Relaxed crystal structures

Ce3Al2Si4 (Amm2), relaxed in PBE:
{"group": "Amm2", "cell": {"a": 4.211, "b": 4.133, "c": 21.653}, "sites": [["Ce", "2b", 0.5, 0, 0.5], ["Ce", "2a", 0, 0, 0.6699], ["Ce", "2a", 0, 0, 0.3275], ["Al", "2a", 0, 0, 0.0564], ["Al", "2b", 0.5, 0, 0.8873], ["Si", "2b", 0.5, 0, 0.1127], ["Si", "2b", 0.5, 0, 0.2216], ["Si", "2b", 0.5, 0, 0.7756], ["Si", "2a", 0, 0, 0.9434]]}

Ce3GaAlSi4 (Amm2), relaxed in r2SCAN:
{"group": "Amm2", "cell": {"a": 4.184, "b": 4.24, "c": 21.61}, "sites": [["Ce", "2b", 0.5, 0, 0.5], ["Ce", "2a", 0, 0, 0.6702], ["Ce", "2a", 0, 0, 0.3305], ["Al", "2a", 0, 0, 0.057], ["Ga", "2b", 0.5, 0, 0.8869], ["Si", "2b", 0.5, 0, 0.1149], ["Si", "2b", 0.5, 0, 0.2242], ["Si", "2b", 0.5, 0, 0.7757], ["Si", "2a", 0, 0, 0.944]]}
